Relaxed structures from a DFT study of the bcc Mo(110) / about 10 Å of melt-quenched W2B / bcc Mo(110) junction

They can include metastable forms and reference structures, such as a clean host or a free molecule. Learned potentials proposed many of the starting structures, and made any amorphous part.

One of the parted halves (Mo48), relaxed in r2SCAN with the first 24 atoms held:
48
Lattice="8.9117 0 0 -4.4559 9.4523 0 0 0 44" pbc="T T F"
Mo 2.228 0 6.5
Mo 6.684 0 6.5
Mo 0 1.575 6.5
Mo 4.456 1.575 6.5
Mo 2.228 3.151 6.5
Mo 6.684 3.151 6.5
Mo 0 4.726 6.5
Mo 4.456 4.726 6.5
Mo -2.228 6.302 6.5
Mo 2.228 6.302 6.5
Mo 0 7.877 6.5
Mo 4.456 7.877 6.5
Mo 0 0 8.728
Mo 4.456 0 8.728
Mo 2.228 1.575 8.728
Mo 6.684 1.575 8.728
Mo 0 3.151 8.728
Mo 4.456 3.151 8.728
Mo -2.228 4.726 8.728
Mo 2.228 4.726 8.728
Mo 0 6.302 8.728
Mo 4.456 6.302 8.728
Mo -2.228 7.877 8.728
Mo 2.228 7.877 8.728
Mo 2.228 0 10.962
Mo 6.684 0 10.963
Mo 0 1.576 10.962
Mo 4.456 1.576 10.962
Mo 2.228 3.151 10.963
Mo 6.684 3.151 10.962
Mo 0 4.726 10.963
Mo 4.456 4.726 10.962
Mo -2.228 6.301 10.963
Mo 2.228 6.301 10.962
Mo 0 7.877 10.963
Mo 4.456 7.877 10.962
Mo 0 0 13.099
Mo 4.455 0 13.099
Mo 2.228 1.575 13.099
Mo 6.684 1.574 13.098
Mo 0 3.151 13.099
Mo 4.456 3.15 13.099
Mo -2.228 4.726 13.099
Mo 2.228 4.726 13.099
Mo 0 6.302 13.099
Mo 4.456 6.302 13.099
Mo -2.228 7.877 13.099
Mo 2.228 7.877 13.099

One of the parted halves (B22Mo72W44), relaxed in r2SCAN with the first 24 atoms held:
138
Lattice="8.9117 0 0 -4.4559 9.4523 0 0 0 44" pbc="T T F"
Mo -0.097 1.083 34.481
Mo 4.359 1.083 34.481
Mo 2.131 2.659 34.481
Mo 6.587 2.659 34.481
Mo -0.097 4.234 34.481
Mo 4.359 4.234 34.481
Mo -2.325 5.809 34.481
Mo 2.131 5.809 34.481
Mo -0.097 7.385 34.481
Mo 4.359 7.385 34.481
Mo -2.325 8.96 34.481
Mo 2.131 8.96 34.481
Mo 2.131 1.083 36.709
Mo 6.587 1.083 36.709
Mo -0.097 2.659 36.709
Mo 4.359 2.659 36.709
Mo 2.131 4.234 36.709
Mo 6.587 4.234 36.709
Mo -0.097 5.809 36.709
Mo 4.359 5.809 36.709
Mo -2.325 7.385 36.709
Mo 2.131 7.385 36.709
Mo -0.097 8.96 36.709
Mo 4.359 8.96 36.709
Mo 4.182 4.666 15.143
Mo -0.106 4.568 15.282
Mo 2.328 6.433 15.273
Mo 4.465 7.995 15.423
Mo 6.718 3.11 15.493
Mo -2.594 6.094 15.495
Mo 6.766 0.097 15.571
Mo -0.027 1.523 15.574
Mo 2.16 3.025 15.577
Mo -0.012 8.164 15.553
Mo 4.474 1.734 15.928
Mo -2.266 9.434 16.074
B 4.219 6.286 16.839
B -1.717 4.713 17.027
W -0.016 6.199 17.191
W 2.305 4.949 17.412
W 2.384 7.807 17.548
W 5.075 4.167 17.59
W -0.027 3.208 17.672
W 6.825 1.429 17.814
W -2.447 7.147 17.85
W 0.046 0.024 17.904
W 2.516 2.068 18.042
W 0.029 9.139 17.955
B 4.759 1.946 18.099
B -2.217 9.352 18.362
B 0.547 4.912 19.035
W 4.266 6.559 19.122
B 3.347 4.328 19.219
B 4.2 2.926 19.33
W -1.735 4.744 19.297
B 1.636 3.644 19.353
B -1.402 8.415 19.582
B 3.214 0.684 19.687
W 0.15 6.914 19.703
W -0.689 1.637 20.244
W 2.555 8.694 20.172
W 5.521 1.651 20.338
W -3.245 9.26 20.517
W 4.932 4.435 20.771
W 2.248 5.488 20.77
W -2.257 6.834 20.903
W 2.664 2.454 20.968
W 0.131 3.961 21.071
B 6.793 3.125 21.382
B 1.266 7.377 21.445
W -0.229 9.065 21.409
B -1.838 4.853 21.701
W 4.177 7.127 21.844
B 3.875 9.357 22.037
B 2.486 0.634 22.384
B 3.695 5.021 22.5
W -0.215 6.318 22.788
W 6.649 1.131 22.869
W 0.58 1.66 22.888
W 4.718 3.065 23.098
B 2.76 2.121 23.24
W 2.11 7.966 23.277
W -1.241 3.587 23.442
W 1.869 4.201 23.374
W 5.773 5.621 23.373
W -3.029 8.448 23.426
B 3.398 6.073 23.859
W 4.165 0.502 23.981
B 0.186 7.676 24.608
B 6.514 4.32 25.239
W -0.121 0.869 25.346
W 6.004 2.24 25.446
W 2.404 2.478 25.438
W 1.705 6.042 25.413
W -1.487 6.293 25.352
W 4.404 7.458 25.438
W 4.232 4.582 25.47
W -0.005 3.823 25.606
W 1.852 9.008 25.652
W -1.9 8.894 25.798
B 4.22 1.016 26.241
B 0.159 7.508 26.371
Mo 6.575 4.263 27.556
Mo 2.131 4.217 27.705
Mo 4.318 5.853 27.745
Mo 4.369 8.948 27.739
Mo 2.169 1.08 27.818
Mo 6.569 1.087 27.823
Mo -0.08 2.563 27.793
Mo 4.363 2.706 27.781
Mo -0.085 5.775 27.824
Mo -2.325 7.347 27.848
Mo 2.121 7.376 27.837
Mo -0.074 8.971 28.004
Mo -0.092 1.082 30.01
Mo 2.136 2.669 30.004
Mo 6.585 2.676 29.999
Mo -0.11 4.217 29.998
Mo 4.366 4.258 29.985
Mo -2.335 5.798 29.999
Mo 2.136 5.8 30.011
Mo 4.357 7.389 30.012
Mo 4.367 1.122 30.084
Mo -0.1 7.354 30.092
Mo -2.339 8.961 30.054
Mo 2.16 8.962 30.056
Mo -0.095 2.659 32.24
Mo 4.361 2.669 32.248
Mo 2.132 4.233 32.231
Mo 6.587 4.235 32.235
Mo 4.36 5.808 32.243
Mo 4.362 8.962 32.25
Mo 2.128 1.085 32.256
Mo 6.593 1.087 32.256
Mo -0.098 5.802 32.252
Mo -2.332 7.379 32.256
Mo 2.136 7.383 32.255
Mo -0.096 8.96 32.265
